Relaxed crystal structures

Ni2CuIn6 (I4/mcm), relaxed in r2SCAN:
{"group": "I4/mcm", "cell": {"a": 6.49, "c": 16.008}, "sites": [["Cu", "4a", 0, 0, 0.25], ["Ni", "8f", 0, 0, 0.0836], ["In", "8h", 0.178, 0.678, 0], ["In", "16l", 0.1652, 0.6652, 0.3348]]}

Ni2CuIn6 (I4/mmm), relaxed in r2SCAN:
{"group": "I4/mmm", "cell": {"a": 4.385, "c": 18.625}, "sites": [["Cu", "2a", 0, 0, 0], ["Ni", "4e", 0, 0, 0.3333], ["In", "4d", 0, 0.5, 0.25], ["In", "8g", 0, 0.5, 0.0858]]}

CuRu2Cl6 (Cm), relaxed in r2SCAN:
{"group": "Cm", "cell": {"a": 6.194, "b": 10.279, "c": 6.191, "beta": 111.17}, "sites": [["Ru", "4b", 0, 0.3377, 0], ["Cu", "2a", 0.1258, 0, 0.353], ["Cl", "2a", 0.7358, 0, 0.2577], ["Cl", "4b", 0.2635, 0.1794, 0.2357], ["Cl", "2a", 0.2503, 0, 0.7595], ["Cl", "4b", 0.7483, 0.174, 0.7839]]}

CuRu2I6 (Cm), relaxed in r2SCAN:
{"group": "Cm", "cell": {"a": 6.962, "b": 11.983, "c": 6.889, "beta": 110.93}, "sites": [["Ru", "4b", 0, 0.3317, 0], ["Cu", "2a", 0.116, 0, 0.3288], ["I", "2a", 0.7243, 0, 0.2467], ["I", "4b", 0.265, 0.1811, 0.2421], ["I", "2a", 0.2681, 0, 0.7649], ["I", "4b", 0.7426, 0.177, 0.7767]]}

CuRu2Br6 (Cm), relaxed in r2SCAN:
{"group": "Cm", "cell": {"a": 6.503, "b": 11.136, "c": 6.427, "beta": 111}, "sites": [["Ru", "4b", 0, 0.3321, 0], ["Cu", "2a", 0.117, 0, 0.3351], ["Br", "2a", 0.726, 0, 0.251], ["Br", "4b", 0.2662, 0.1808, 0.245], ["Br", "2a", 0.2626, 0, 0.7659], ["Br", "4b", 0.7449, 0.1751, 0.7784]]}

CuNi2Se6 (Pbca), relaxed in r2SCAN:
{"group": "Pbca", "cell": {"a": 18.155, "b": 6.066, "c": 6.05}, "sites": [["Cu", "4a", 0, 0, 0], ["Ni", "8c", 0.3324, -0.0025, -0.0015], ["Se", "8c", 0.1307, 0.3845, 0.3806], ["Se", "8c", 0.461, 0.3905, 0.39], ["Se", "8c", 0.7953, 0.3858, 0.3902]]}

CuCr2Cl6 (Cm), relaxed in r2SCAN:
{"group": "Cm", "cell": {"a": 6.097, "b": 10.988, "c": 6.152, "beta": 109.22}, "sites": [["Cr", "4b", 0, 0.3319, 0], ["Cu", "2a", 0.1304, 0, 0.3634], ["Cl", "2a", 0.7279, 0, 0.2334], ["Cl", "4b", 0.2695, 0.1745, 0.2485], ["Cl", "2a", 0.2687, 0, 0.7609], ["Cl", "4b", 0.7472, 0.1795, 0.7789]]}

CuMn2Te6 (Pbca), relaxed in r2SCAN:
{"group": "Pbca", "cell": {"a": 20.404, "b": 6.847, "c": 6.853}, "sites": [["Cu", "4a", 0, 0, 0], ["Mn", "8c", 0.3359, -0.0003, -0.0003], ["Te", "8c", 0.1247, 0.387, 0.3856], ["Te", "8c", 0.4639, 0.3777, 0.3812], ["Te", "8c", 0.7939, 0.3847, 0.3829]]}

CuNi2Se6 (Pnnm), relaxed in r2SCAN:
{"group": "Pnnm", "cell": {"a": 4.953, "b": 6.103, "c": 11.23}, "sites": [["Cu", "2a", 0, 0, 0], ["Ni", "4e", 0, 0, 0.3345], ["Se", "4g", 0.1969, 0.387, 0], ["Se", "8h", 0.1909, 0.3814, 0.3285]]}

CuNi2Se6 (P21/c), relaxed in r2SCAN:
{"group": "P2_1/n", "cell": {"a": 8.567, "b": 6.029, "c": 13.541, "beta": 107.91}, "sites": [["Cu", "2a", 0, 0, 0], ["Cu", "2b", 0.5, 0, 0], ["Ni", "4e", 0.6666, -0.0005, 0.3327], ["Ni", "4e", 0.1668, -0.0068, 0.3331], ["Se", "4e", 0.1291, 0.3844, 0.2576], ["Se", "4e", 0.7964, 0.3851, 0.5926], ["Se", "4e", 0.462, 0.3915, 0.9233], ["Se", "4e", 0.726, 0.1151, 0.1709], ["Se", "4e", 0.3839, 0.1073, 0.5], ["Se", "4e", 0.0518, 0.1182, 0.8294]]}
